Relaxed structures from a DFT study of MoOBr adsorbed on Mo(111)

They can include metastable forms and reference structures, such as a clean host or a free molecule. Learned potentials proposed many of the starting structures, and made any amorphous part.

A slab (BrMo85O), relaxed in rev-vdW-DF2 with the first 42 atoms held:
87
Lattice="11.7814 0 0 -5.8907 10.203 0 0 0 25" pbc="T T F"
Mo 9.257 0.486 6
Mo 1.683 1.943 6
Mo 5.891 3.401 6
Mo -1.683 4.859 6
Mo 2.525 6.316 6
Mo 6.732 7.774 6
Mo -0.841 9.231 6
Mo 6.732 0.972 6.909
Mo -0.841 2.429 6.909
Mo 3.366 3.887 6.909
Mo 7.574 5.344 6.909
Mo 0 6.802 6.909
Mo 4.208 8.26 6.909
Mo -3.366 9.717 6.909
Mo 0 0 7.818
Mo 4.208 1.458 7.818
Mo 8.415 2.915 7.818
Mo 0.842 4.373 7.818
Mo 5.049 5.83 7.818
Mo -2.525 7.288 7.818
Mo 1.683 8.745 7.818
Mo 9.257 0.486 8.727
Mo 1.683 1.943 8.727
Mo 5.891 3.401 8.727
Mo -1.683 4.859 8.727
Mo 2.525 6.316 8.727
Mo 6.732 7.774 8.727
Mo -0.841 9.231 8.727
Mo 6.732 0.972 9.636
Mo -0.841 2.429 9.636
Mo 3.366 3.887 9.636
Mo 7.574 5.344 9.636
Mo 0 6.802 9.636
Mo 4.208 8.26 9.636
Mo -3.366 9.717 9.636
Mo 0 0 10.545
Mo 4.208 1.458 10.545
Mo 8.415 2.915 10.545
Mo 0.842 4.373 10.545
Mo 5.049 5.83 10.545
Mo -2.525 7.288 10.545
Mo 1.683 8.745 10.545
Mo 9.255 0.479 11.468
Mo 1.678 1.948 11.463
Mo 5.898 3.404 11.465
Mo -1.684 4.861 11.471
Mo 2.521 6.317 11.47
Mo 6.736 7.775 11.471
Mo -0.84 9.222 11.45
Mo 6.73 0.97 12.397
Mo -0.843 2.428 12.396
Mo 3.363 3.889 12.393
Mo 7.569 5.34 12.402
Mo -0.008 6.791 12.381
Mo 4.212 8.257 12.394
Mo -3.371 9.72 12.397
Mo 0.009 0.006 13.29
Mo 4.202 1.475 13.262
Mo 8.405 2.896 13.294
Mo 0.83 4.374 13.3
Mo 5.046 5.827 13.295
Mo -2.514 7.292 13.31
Mo 1.661 8.733 13.308
Mo 2.521 6.329 14.248
Mo -0.848 9.261 14.2
Mo 9.253 0.455 14.271
Mo 1.71 1.959 14.275
Mo 5.862 3.39 14.278
Mo -1.708 4.858 14.283
Mo 6.733 7.769 14.284
Mo -0.848 2.425 15.015
Mo 3.351 3.918 15.023
Mo 7.554 5.317 15.024
Mo 4.219 8.252 15.018
Mo -3.377 9.734 15.04
Mo 6.731 0.967 15.051
Mo 0.001 6.743 15.075
Mo 11.775 0.002 15.747
Mo 5.052 5.834 15.748
Mo 8.42 2.882 15.751
Mo 0.829 4.323 15.779
Mo -2.567 7.3 15.802
Mo 1.709 8.759 15.84
Mo 4.147 1.509 15.888
Mo -0.835 9.267 16.718
O 4.401 0.625 17.601
Br 0.539 7.196 17.729

A slab (BrMo85O), relaxed in rev-vdW-DF2 with the first 42 atoms held:
87
Lattice="11.7814 0 0 -5.8907 10.203 0 0 0 25" pbc="T T F"
Mo 9.257 0.486 6
Mo 1.683 1.943 6
Mo 5.891 3.401 6
Mo -1.683 4.859 6
Mo 2.525 6.316 6
Mo 6.732 7.774 6
Mo -0.841 9.231 6
Mo 6.732 0.972 6.909
Mo -0.841 2.429 6.909
Mo 3.366 3.887 6.909
Mo 7.574 5.344 6.909
Mo 0 6.802 6.909
Mo 4.208 8.26 6.909
Mo -3.366 9.717 6.909
Mo 0 0 7.818
Mo 4.208 1.458 7.818
Mo 8.415 2.915 7.818
Mo 0.842 4.373 7.818
Mo 5.049 5.83 7.818
Mo -2.525 7.288 7.818
Mo 1.683 8.745 7.818
Mo 9.257 0.486 8.727
Mo 1.683 1.943 8.727
Mo 5.891 3.401 8.727
Mo -1.683 4.859 8.727
Mo 2.525 6.316 8.727
Mo 6.732 7.774 8.727
Mo -0.841 9.231 8.727
Mo 6.732 0.972 9.636
Mo -0.841 2.429 9.636
Mo 3.366 3.887 9.636
Mo 7.574 5.344 9.636
Mo 0 6.802 9.636
Mo 4.208 8.26 9.636
Mo -3.366 9.717 9.636
Mo 0 0 10.545
Mo 4.208 1.458 10.545
Mo 8.415 2.915 10.545
Mo 0.842 4.373 10.545
Mo 5.049 5.83 10.545
Mo -2.525 7.288 10.545
Mo 1.683 8.745 10.545
Mo -0.839 9.22 11.448
Mo 9.257 0.479 11.463
Mo 1.684 1.944 11.463
Mo 5.893 3.405 11.462
Mo -1.678 4.862 11.47
Mo 2.518 6.317 11.475
Mo 6.735 7.777 11.466
Mo 6.728 0.971 12.386
Mo -0.842 2.427 12.389
Mo 3.362 3.889 12.39
Mo 7.567 5.345 12.396
Mo 0.011 6.795 12.41
Mo 4.206 8.251 12.398
Mo -3.368 9.712 12.399
Mo 0.014 0.004 13.293
Mo 4.205 1.462 13.271
Mo 8.407 2.906 13.285
Mo 0.834 4.372 13.303
Mo 5.038 5.826 13.289
Mo -2.512 7.284 13.303
Mo 1.661 8.739 13.312
Mo -0.853 9.249 14.214
Mo 9.265 0.471 14.256
Mo 1.7 1.954 14.263
Mo 5.866 3.389 14.259
Mo -1.702 4.861 14.258
Mo 2.505 6.33 14.306
Mo 6.696 7.775 14.273
Mo 6.744 0.998 15.031
Mo -0.851 2.425 15.007
Mo 3.364 3.874 15.027
Mo 7.547 5.325 15.012
Mo 4.225 8.256 15.024
Mo 0.007 6.719 15.147
Mo -3.373 9.734 15.069
Mo 8.418 2.889 15.748
Mo 5.041 5.821 15.742
Mo 0 0.012 15.756
Mo 0.844 4.291 15.776
Mo -2.605 7.265 15.789
Mo 1.709 8.842 15.817
Mo 4.191 1.49 15.864
Mo -0.706 9.186 16.735
O -0.929 7.254 16.982
Br 4.834 0.95 18.355

A slab (BrMo85O), relaxed in rev-vdW-DF2 with the first 42 atoms held:
87
Lattice="11.7814 0 0 -5.8907 10.203 0 0 0 25" pbc="T T F"
Mo 9.257 0.486 6
Mo 1.683 1.943 6
Mo 5.891 3.401 6
Mo -1.683 4.859 6
Mo 2.525 6.316 6
Mo 6.732 7.774 6
Mo -0.841 9.231 6
Mo 6.732 0.972 6.909
Mo -0.841 2.429 6.909
Mo 3.366 3.887 6.909
Mo 7.574 5.344 6.909
Mo 0 6.802 6.909
Mo 4.208 8.26 6.909
Mo -3.366 9.717 6.909
Mo 0 0 7.818
Mo 4.208 1.458 7.818
Mo 8.415 2.915 7.818
Mo 0.842 4.373 7.818
Mo 5.049 5.83 7.818
Mo -2.525 7.288 7.818
Mo 1.683 8.745 7.818
Mo 9.257 0.486 8.727
Mo 1.683 1.943 8.727
Mo 5.891 3.401 8.727
Mo -1.683 4.859 8.727
Mo 2.525 6.316 8.727
Mo 6.732 7.774 8.727
Mo -0.841 9.231 8.727
Mo 6.732 0.972 9.636
Mo -0.841 2.429 9.636
Mo 3.366 3.887 9.636
Mo 7.574 5.344 9.636
Mo 0 6.802 9.636
Mo 4.208 8.26 9.636
Mo -3.366 9.717 9.636
Mo 0 0 10.545
Mo 4.208 1.458 10.545
Mo 8.415 2.915 10.545
Mo 0.842 4.373 10.545
Mo 5.049 5.83 10.545
Mo -2.525 7.288 10.545
Mo 1.683 8.745 10.545
Mo -0.832 9.231 11.444
Mo 9.253 0.48 11.469
Mo 1.681 1.945 11.465
Mo 5.9 3.409 11.468
Mo -1.68 4.854 11.462
Mo 2.521 6.32 11.471
Mo 6.727 7.776 11.467
Mo 6.728 0.972 12.398
Mo -0.842 2.424 12.399
Mo 3.366 3.891 12.4
Mo 7.571 5.342 12.395
Mo -0.004 6.794 12.393
Mo 4.21 8.256 12.407
Mo -3.372 9.715 12.392
Mo 0.012 0.005 13.297
Mo 4.2 1.466 13.26
Mo 8.414 2.908 13.292
Mo 0.836 4.37 13.294
Mo 5.044 5.83 13.3
Mo -2.528 7.285 13.256
Mo 1.661 8.746 13.314
Mo -0.877 9.238 14.185
Mo 9.269 0.466 14.268
Mo 1.726 1.954 14.269
Mo 5.863 3.388 14.268
Mo -1.707 4.871 14.259
Mo 2.525 6.328 14.278
Mo 6.743 7.766 14.267
Mo 6.738 0.992 15.034
Mo -0.842 2.43 15.012
Mo 3.363 3.901 15.025
Mo 7.574 5.338 15.02
Mo -0.015 6.77 15.045
Mo 4.23 8.255 15.027
Mo -3.37 9.714 15.046
Mo 0.005 0.008 15.749
Mo 8.427 2.897 15.749
Mo 5.056 5.83 15.746
Mo 0.826 4.37 15.754
Mo 1.6 8.737 15.814
Mo 4.226 1.47 15.93
Mo -2.513 7.266 15.904
Mo -0.889 9.242 16.715
O 4.516 0.705 17.642
Br -2.026 7.567 18.419

A slab (BrMo85O), relaxed in rev-vdW-DF2 with the first 42 atoms held:
87
Lattice="11.7814 0 0 -5.8907 10.203 0 0 0 25" pbc="T T F"
Mo 9.257 0.486 6
Mo 1.683 1.943 6
Mo 5.891 3.401 6
Mo -1.683 4.859 6
Mo 2.525 6.316 6
Mo 6.732 7.774 6
Mo -0.841 9.231 6
Mo 6.732 0.972 6.909
Mo -0.841 2.429 6.909
Mo 3.366 3.887 6.909
Mo 7.574 5.344 6.909
Mo 0 6.802 6.909
Mo 4.208 8.26 6.909
Mo -3.366 9.717 6.909
Mo 0 0 7.818
Mo 4.208 1.458 7.818
Mo 8.415 2.915 7.818
Mo 0.842 4.373 7.818
Mo 5.049 5.83 7.818
Mo -2.525 7.288 7.818
Mo 1.683 8.745 7.818
Mo 9.257 0.486 8.727
Mo 1.683 1.943 8.727
Mo 5.891 3.401 8.727
Mo -1.683 4.859 8.727
Mo 2.525 6.316 8.727
Mo 6.732 7.774 8.727
Mo -0.841 9.231 8.727
Mo 6.732 0.972 9.636
Mo -0.841 2.429 9.636
Mo 3.366 3.887 9.636
Mo 7.574 5.344 9.636
Mo 0 6.802 9.636
Mo 4.208 8.26 9.636
Mo -3.366 9.717 9.636
Mo 0 0 10.545
Mo 4.208 1.458 10.545
Mo 8.415 2.915 10.545
Mo 0.842 4.373 10.545
Mo 5.049 5.83 10.545
Mo -2.525 7.288 10.545
Mo 1.683 8.745 10.545
Mo 9.255 0.481 11.464
Mo 1.684 1.942 11.471
Mo 5.892 3.396 11.464
Mo -1.685 4.859 11.469
Mo 2.525 6.318 11.47
Mo 6.734 7.78 11.473
Mo -0.848 9.23 11.452
Mo 6.727 0.968 12.395
Mo -0.842 2.428 12.387
Mo 3.369 3.887 12.388
Mo 7.566 5.341 12.388
Mo -0.006 6.791 12.384
Mo 4.215 8.26 12.389
Mo -3.378 9.706 12.406
Mo 0.007 0.006 13.301
Mo 4.194 1.451 13.304
Mo 8.407 2.89 13.292
Mo 0.834 4.379 13.293
Mo 5.052 5.834 13.287
Mo -2.529 7.292 13.303
Mo 1.669 8.736 13.303
Mo 2.524 6.339 14.243
Mo -0.841 9.219 14.22
Mo 9.26 0.469 14.256
Mo 1.69 1.953 14.259
Mo 5.901 3.419 14.269
Mo -1.699 4.868 14.267
Mo 6.761 7.788 14.31
Mo -0.84 2.436 15.013
Mo 3.36 3.924 15.011
Mo 7.553 5.308 15.023
Mo 4.208 8.263 15.018
Mo 6.736 0.959 15.076
Mo 0.016 6.742 15.072
Mo -3.434 9.758 15.149
Mo 5.048 5.835 15.74
Mo 11.704 0.034 15.779
Mo 4.207 1.545 15.794
Mo 8.42 2.885 15.759
Mo 0.832 4.336 15.769
Mo -2.588 7.188 15.801
Mo 1.743 8.799 15.833
Mo -0.973 9.111 16.692
O 3.398 0.102 16.999
Br 0.624 7.305 17.752

A slab (BrMo85O), relaxed in rev-vdW-DF2 with the first 42 atoms held:
87
Lattice="11.7814 0 0 -5.8907 10.203 0 0 0 25" pbc="T T F"
Mo 9.257 0.486 6
Mo 1.683 1.943 6
Mo 5.891 3.401 6
Mo -1.683 4.859 6
Mo 2.525 6.316 6
Mo 6.732 7.774 6
Mo -0.841 9.231 6
Mo 6.732 0.972 6.909
Mo -0.841 2.429 6.909
Mo 3.366 3.887 6.909
Mo 7.574 5.344 6.909
Mo 0 6.802 6.909
Mo 4.208 8.26 6.909
Mo -3.366 9.717 6.909
Mo 0 0 7.818
Mo 4.208 1.458 7.818
Mo 8.415 2.915 7.818
Mo 0.842 4.373 7.818
Mo 5.049 5.83 7.818
Mo -2.525 7.288 7.818
Mo 1.683 8.745 7.818
Mo 9.257 0.486 8.727
Mo 1.683 1.943 8.727
Mo 5.891 3.401 8.727
Mo -1.683 4.859 8.727
Mo 2.525 6.316 8.727
Mo 6.732 7.774 8.727
Mo -0.841 9.231 8.727
Mo 6.732 0.972 9.636
Mo -0.841 2.429 9.636
Mo 3.366 3.887 9.636
Mo 7.574 5.344 9.636
Mo 0 6.802 9.636
Mo 4.208 8.26 9.636
Mo -3.366 9.717 9.636
Mo 0 0 10.545
Mo 4.208 1.458 10.545
Mo 8.415 2.915 10.545
Mo 0.842 4.373 10.545
Mo 5.049 5.83 10.545
Mo -2.525 7.288 10.545
Mo 1.683 8.745 10.545
Mo 9.245 0.491 11.446
Mo 1.687 1.947 11.461
Mo 5.896 3.402 11.475
Mo -1.685 4.855 11.465
Mo 2.523 6.324 11.465
Mo 6.728 7.772 11.466
Mo -0.842 9.235 11.472
Mo 6.724 0.981 12.408
Mo -0.836 2.424 12.388
Mo 3.372 3.881 12.392
Mo 7.568 5.34 12.397
Mo 0 6.799 12.391
Mo 4.213 8.255 12.402
Mo -3.363 9.711 12.384
Mo 0.002 -0.001 13.268
Mo 4.212 1.461 13.302
Mo 8.412 2.896 13.314
Mo 0.839 4.367 13.28
Mo 5.032 5.84 13.298
Mo -2.534 7.283 13.29
Mo 1.673 8.763 13.302
Mo 9.281 0.479 14.214
Mo 1.682 1.92 14.255
Mo 5.914 3.401 14.301
Mo -1.7 4.855 14.258
Mo 2.514 6.303 14.266
Mo 6.735 7.777 14.267
Mo -0.847 9.229 14.26
Mo -0.805 2.44 15.033
Mo 3.352 3.881 15.013
Mo 7.554 5.376 15.024
Mo -0.013 6.781 15.009
Mo -3.377 9.704 15.02
Mo 6.643 0.98 15.148
Mo 4.217 8.258 15.074
Mo 0.838 4.37 15.748
Mo -2.545 7.282 15.745
Mo 4.131 1.488 15.775
Mo 8.501 2.951 15.816
Mo 5.023 5.83 15.757
Mo 1.666 8.679 15.787
Mo 0.044 0.004 15.861
Mo 9.188 0.615 16.736
O 7.306 0.131 16.986
Br 11.177 0.512 18.358
